Relaxed structures: P-3m1 MgI2(0001) on R-3 Zn2SiO4(11-20)

10 cells of MgI2(0001) on 2 of Zn2SiO4(11-20), with [11-20] along [1-10-1]; the film is strained by +3.6% and −3.8% in the plane and +0.3% along its normal. The learned potential PET-MAD placed the film on the substrate, for up to three pairs of terminations. DFT then relaxed up to 6 Å on each side of the interface, with the rest of the substrate held and the rest of the film rigid, and the same atoms of each slab alone.

The interface (60 I, 30 Mg, 144 O, 36 Si and 72 Zn atoms), relaxed in r2SCAN+rVV10:
342
Lattice="8.6096 0 0 -1.9394 17.3227 0 0 0 53.76" pbc="T T F"
O 0.074 4.381 6.932
O 3.409 13.042 6.932
O 4.061 8.272 7.028
O -1.214 16.934 7.028
O 0.993 6.922 7.072
O 4.328 15.583 7.072
Zn 2.213 8.157 7.677
Zn 5.548 16.818 7.677
Si 0.643 5.581 7.838
Si 3.978 14.242 7.838
Zn 8.244 3.01 8.032
Zn 2.969 11.671 8.032
O 5.051 5.877 8.262
Si 4.641 7.501 8.318
O -0.224 14.539 8.262
Si -0.634 16.163 8.318
Zn 3.703 4.579 8.479
Zn 7.038 13.241 8.479
O 4.009 2.663 8.765
O 1.895 4.941 8.767
O -1.266 11.324 8.765
O 5.23 13.602 8.767
O 5.826 0.619 8.893
Zn 2.526 1.467 8.883
O 6.563 3.193 8.945
O 6.006 8.242 8.9
O 0.551 9.28 8.893
Zn 5.861 10.128 8.883
O 1.289 11.854 8.945
O 0.732 16.903 8.9
O -0.436 5.96 9.061
O 2.899 14.621 9.061
O 0.732 2.069 9.243
O 4.067 10.73 9.243
O 3.308 7.55 9.274
O 6.644 16.211 9.274
Si 5.45 2.108 9.412
Zn 6.488 5.13 9.384
Zn -0.674 7.847 9.375
Si 0.176 10.769 9.412
Zn 1.214 13.791 9.384
Zn 2.661 16.508 9.375
Zn 1.677 5.185 10.686
Zn 5.012 13.846 10.686
Si 0.685 2.236 10.879
Si 4.021 10.897 10.879
O 5.241 2.154 11.042
Zn 2.882 8.023 11.032
O -0.034 10.815 11.042
Zn 6.217 16.685 11.032
O 2.201 1.712 11.272
O 0.448 3.774 11.338
O 6.106 5.146 11.302
O 5.537 10.373 11.272
O 3.784 12.435 11.338
O 0.832 13.807 11.302
O 1.355 6.921 11.418
O 7.564 7.919 11.352
O 4.69 15.583 11.418
O 2.29 16.58 11.352
O 8.204 1.232 11.513
O 3.492 4.74 11.49
O 2.93 9.893 11.513
O 6.828 13.402 11.49
O 4.504 7.253 11.771
O -0.77 15.915 11.771
Zn 3.655 2.84 11.95
Si 4.739 5.677 12.019
Zn 5.882 8.566 11.998
Zn 6.99 11.502 11.95
Si -0.535 14.338 12.019
Zn 0.608 17.227 11.998
Zn 6.537 1.642 12.399
Zn 7.589 4.559 12.426
Si 0.12 7.419 12.355
Zn 1.262 10.303 12.399
Zn 2.315 13.22 12.426
Si 3.455 16.08 12.355
O -0.324 6.162 13.308
O 0.681 8.656 13.251
O 3.011 14.823 13.308
O 4.016 17.317 13.251
O 7.017 3.107 13.573
O 4.928 5.554 13.635
O 1.742 11.769 13.573
O -0.347 14.215 13.635
O 3.659 2.5 13.9
O 6.994 11.161 13.9
O 2.654 0.005 13.957
O 5.989 8.667 13.957
Zn 4.356 4.102 14.782
Zn 5.408 7.019 14.809
Zn -0.919 12.764 14.782
Zn 0.134 15.681 14.809
Si 3.216 1.243 14.853
Si 6.551 9.904 14.853
Zn 6.175 0.094 15.188
Si 7.24 3.008 15.192
Zn 0.9 8.755 15.188
Si 1.966 11.669 15.192
Zn -0.223 5.865 15.258
Zn 3.112 14.527 15.258
O 7.514 1.449 15.57
O -0.102 3.948 15.635
O 2.24 10.11 15.57
O 3.233 12.609 15.635
O 4.462 0.768 15.791
O 1.259 6.967 15.843
O -0.813 9.429 15.791
O 4.594 15.628 15.843
O 2.026 1.714 15.874
O 5.862 3.544 15.877
O 2.96 4.897 15.931
O 3.86 7.432 15.923
O 5.361 10.375 15.874
O 0.587 12.206 15.877
O 6.295 13.559 15.931
O -1.415 16.093 15.923
O 6.76 6.513 16.102
O 1.485 15.175 16.102
Zn 0.487 0.656 16.393
Zn 1.654 3.529 16.436
Si 2.686 6.431 16.44
Zn 3.822 9.318 16.393
Zn 4.989 12.191 16.436
Si 6.021 15.092 16.44
Zn 4.319 0.801 17.73
Si 6.622 6.561 17.726
Zn -0.956 9.463 17.73
Si 1.347 15.223 17.726
Zn 5.486 3.675 17.773
Zn 0.211 12.336 17.773
O 2.548 6.479 18.064
O 5.883 15.14 18.064
O 5.447 5.56 18.243
O 6.348 8.095 18.235
O 0.173 14.221 18.243
O 1.073 16.756 18.235
O 0.111 0.786 18.289
O 3.947 2.617 18.292
O -0.561 6.025 18.323
O 3.446 9.448 18.289
O 7.282 11.278 18.292
O 2.774 14.687 18.323
O 1.511 3.563 18.375
O 4.846 12.224 18.375
O 6.075 0.383 18.531
O 0.8 9.044 18.531
O 7.068 2.882 18.596
O 1.793 11.543 18.596
Zn 0.921 7.127 18.908
Zn 4.256 15.788 18.908
Si 7.341 1.323 18.974
Zn -0.202 4.237 18.978
Si 2.067 9.984 18.974
Zn 3.133 12.898 18.978
Si 2.757 3.088 19.314
Si 6.092 11.749 19.314
Zn 1.617 0.228 19.384
Zn 3.899 5.973 19.357
Zn 4.952 8.89 19.384
Zn -1.375 14.634 19.357
O 3.319 4.325 20.209
O 6.654 12.987 20.209
O 2.313 1.831 20.266
O 5.649 10.492 20.266
O 4.38 7.438 20.531
O -0.895 16.099 20.531
O 7.565 1.223 20.593
O 2.291 9.885 20.593
O 0.016 4.336 20.915
O 1.022 6.83 20.858
O 3.351 12.997 20.915
O 4.357 15.492 20.858
Zn 1.718 8.433 21.74
Zn 5.053 17.094 21.74
Zn 8.045 2.689 21.767
Si 0.578 5.573 21.811
Zn 2.771 11.35 21.767
Si 3.913 14.235 21.811
Si -0.662 15.973 22.139
Zn 2.394 1.5 22.188
Zn 3.475 4.474 22.169
Si 4.599 7.331 22.151
Zn 5.716 10.185 22.205
Zn 6.876 13.082 22.219
O -0.331 14.416 22.427
O 4.866 5.771 22.497
O 5.842 8.278 22.666
O 7.249 11.231 22.686
O 5.133 13.718 22.702
O 0.586 16.918 22.654
O 5.559 0.589 22.843
O 6.437 3.134 22.751
O 1.773 5.094 22.793
O -0.644 6.049 22.793
O 3.227 7.888 22.839
O 2.728 14.704 22.842
O 3.813 2.655 22.907
O 0.347 9.195 22.93
O 1.232 11.73 22.88
O 6.561 16.453 22.858
O 0.765 2.077 23.046
O 4.134 10.858 23.141
Si 5.322 2.127 23.326
Zn 1.189 13.617 23.29
Zn 6.463 4.989 23.389
Zn 7.65 7.828 23.433
Si 0.031 10.742 23.357
Zn 2.388 16.503 23.426
Zn 4.922 13.774 24.616
Si 0.623 2.129 24.678
Zn 2.759 7.927 24.711
O 6.814 13.373 24.697
Zn 1.333 5.122 24.77
Si 3.977 10.891 24.762
Zn 6.218 16.459 24.778
O 5.227 2.237 24.964
O -0.144 10.844 24.981
O 1.137 7.012 25.106
O 8.114 1.052 25.172
Zn 3.418 2.862 25.242
O 0.319 3.597 25.21
O 5.956 5.211 25.176
O 0.813 13.774 25.193
O 4.555 15.577 25.155
O 2.061 1.525 25.296
O 3.252 4.735 25.316
O 2.827 9.855 25.258
O 3.661 12.409 25.282
O 7.355 7.929 25.366
O 2.21 16.636 25.369
O 5.403 10.399 25.462
O 4.24 7.182 25.733
Zn 5.601 8.483 25.659
Zn 0.396 16.974 25.696
Si -0.714 13.982 25.78
Si 4.544 5.555 25.915
Zn 6.879 11.623 25.887
O -0.927 15.636 25.855
Zn 6.479 1.392 26.076
Zn 1.122 10.016 26.105
Zn 2.346 13.463 26.236
Si 0.033 7.409 26.283
Si 3.479 16.085 26.318
O -0.95 13.002 27.037
O -0.276 6.086 27.122
O 4.135 17.291 27.139
Zn 6.754 5.215 27.163
O 0.579 8.639 27.164
O 3.003 14.855 27.224
O 4.9 5.126 27.43
I 0.587 0.389 29.747
I 7.218 10.746 29.711
I 2.881 10.779 29.659
I 5.115 14.262 29.745
I 7.151 3.827 29.768
I 2.799 3.852 29.818
I 5.046 7.357 29.813
I 0.783 14.254 29.758
I 4.818 0.414 29.887
I 0.779 7.282 29.959
Mg 4.956 4.995 31.437
Mg 0.75 11.929 31.396
Mg 5.094 11.946 31.372
Mg -1.362 15.36 31.42
Mg 2.934 15.354 31.419
Mg 2.752 1.53 31.516
Mg 7.047 1.463 31.47
Mg 2.885 8.465 31.496
Mg 7.21 8.458 31.473
Mg 0.756 5.009 31.573
I 0.603 2.643 33.146
I 4.971 2.685 33.146
I 7.13 6.115 33.141
I 0.749 9.647 33.135
I 5.04 9.643 33.094
I -1.376 13.035 33.094
I 2.931 13.034 33.068
I 0.77 16.493 33.141
I 5.112 16.488 33.124
I 2.914 6.136 33.209
I 0.611 0.251 36.671
I 4.915 0.251 36.671
I 2.806 3.715 36.671
I 7.11 3.715 36.671
I 0.696 7.18 36.671
I 5.001 7.18 36.671
I 2.891 10.644 36.671
I 7.196 10.644 36.671
I 0.781 14.109 36.671
I 5.086 14.109 36.671
Mg 2.777 1.405 38.342
Mg 7.082 1.405 38.342
Mg 0.667 4.87 38.342
Mg 4.972 4.87 38.342
Mg 2.862 8.334 38.342
Mg 7.167 8.334 38.342
Mg 0.753 11.799 38.342
Mg 5.057 11.799 38.342
Mg -1.357 15.264 38.342
Mg 2.948 15.264 38.342
I 0.639 2.56 40.013
I 4.944 2.56 40.013
I 2.834 6.025 40.013
I 7.139 6.025 40.013
I 0.724 9.489 40.013
I 5.029 9.489 40.013
I -1.386 12.954 40.013
I 2.919 12.954 40.013
I 0.809 16.418 40.013
I 5.114 16.418 40.013
I 0.594 0.187 43.532
I 4.898 0.187 43.532
I 2.789 3.652 43.532
I 7.094 3.652 43.532
I 0.679 7.117 43.532
I 4.984 7.117 43.532
I 2.874 10.581 43.532
I 7.179 10.581 43.532
I 0.764 14.046 43.532
I 5.069 14.046 43.532
Mg 2.762 1.333 45.194
Mg 7.067 1.333 45.194
Mg 0.652 4.798 45.194
Mg 4.957 4.798 45.194
Mg 2.847 8.262 45.194
Mg 7.152 8.262 45.194
Mg 0.737 11.727 45.194
Mg 5.042 11.727 45.194
Mg -1.373 15.192 45.194
Mg 2.932 15.192 45.194
I 0.628 2.477 46.852
I 4.933 2.477 46.852
I 2.823 5.942 46.852
I 7.128 5.942 46.852
I 0.713 9.406 46.852
I 5.018 9.406 46.852
I -1.397 12.871 46.852
I 2.908 12.871 46.852
I 0.798 16.335 46.852
I 5.103 16.335 46.852

The strained slab of P-3m1 MgI2(0001) alone (60 I and 30 Mg atoms), relaxed in r2SCAN+rVV10:
90
Lattice="8.6096 0 0 -1.9394 17.3227 0 0 0 30.24" pbc="T T F"
I 0.625 0.354 6.61
I 4.929 0.352 6.612
I 2.821 3.82 6.612
I 7.125 3.82 6.612
I 0.71 7.285 6.609
I 5.016 7.283 6.61
I 2.906 10.747 6.608
I 7.21 10.747 6.609
I 0.797 14.21 6.61
I 5.1 14.21 6.612
Mg 2.793 1.501 8.271
Mg 7.099 1.501 8.271
Mg 0.685 4.969 8.271
Mg 4.989 4.967 8.273
Mg 2.879 8.431 8.271
Mg 7.184 8.43 8.27
Mg 0.77 11.891 8.27
Mg 5.073 11.891 8.271
Mg -1.339 15.358 8.27
Mg 2.964 15.357 8.273
I 0.655 2.647 9.933
I 4.961 2.644 9.934
I 2.851 6.11 9.937
I 7.157 6.109 9.935
I 0.742 9.571 9.936
I 5.047 9.57 9.936
I -1.368 13.034 9.932
I 2.936 13.033 9.935
I 0.827 16.502 9.935
I 5.132 16.501 9.932
I 0.62 0.261 13.452
I 4.925 0.261 13.452
I 2.815 3.725 13.452
I 7.12 3.725 13.452
I 0.705 7.19 13.452
I 5.01 7.19 13.452
I 2.9 10.655 13.452
I 7.205 10.655 13.452
I 0.79 14.119 13.452
I 5.095 14.119 13.452
Mg 2.787 1.416 15.123
Mg 7.091 1.416 15.123
Mg 0.677 4.88 15.123
Mg 4.981 4.88 15.123
Mg 2.872 8.345 15.123
Mg 7.176 8.345 15.123
Mg 0.762 11.809 15.123
Mg 5.067 11.809 15.123
Mg -1.348 15.274 15.123
Mg 2.957 15.274 15.123
I 0.648 2.571 16.794
I 4.953 2.571 16.794
I 2.843 6.035 16.794
I 7.148 6.035 16.794
I 0.734 9.5 16.794
I 5.038 9.5 16.794
I -1.376 12.964 16.794
I 2.929 12.964 16.794
I 0.819 16.429 16.794
I 5.123 16.429 16.794
I 0.603 0.198 20.313
I 4.908 0.198 20.313
I 2.798 3.662 20.313
I 7.103 3.662 20.313
I 0.688 7.127 20.313
I 4.993 7.127 20.313
I 2.883 10.591 20.313
I 7.188 10.591 20.313
I 0.773 14.056 20.313
I 5.078 14.056 20.313
Mg 2.771 1.344 21.975
Mg 7.076 1.344 21.975
Mg 0.661 4.808 21.975
Mg 4.966 4.808 21.975
Mg 2.856 8.273 21.975
Mg 7.161 8.273 21.975
Mg 0.747 11.737 21.975
Mg 5.051 11.737 21.975
Mg -1.363 15.202 21.975
Mg 2.942 15.202 21.975
I 0.637 2.488 23.632
I 4.942 2.488 23.632
I 2.832 5.952 23.632
I 7.137 5.952 23.632
I 0.723 9.417 23.632
I 5.027 9.417 23.632
I -1.387 12.881 23.632
I 2.918 12.881 23.632
I 0.808 16.346 23.632
I 5.113 16.346 23.632
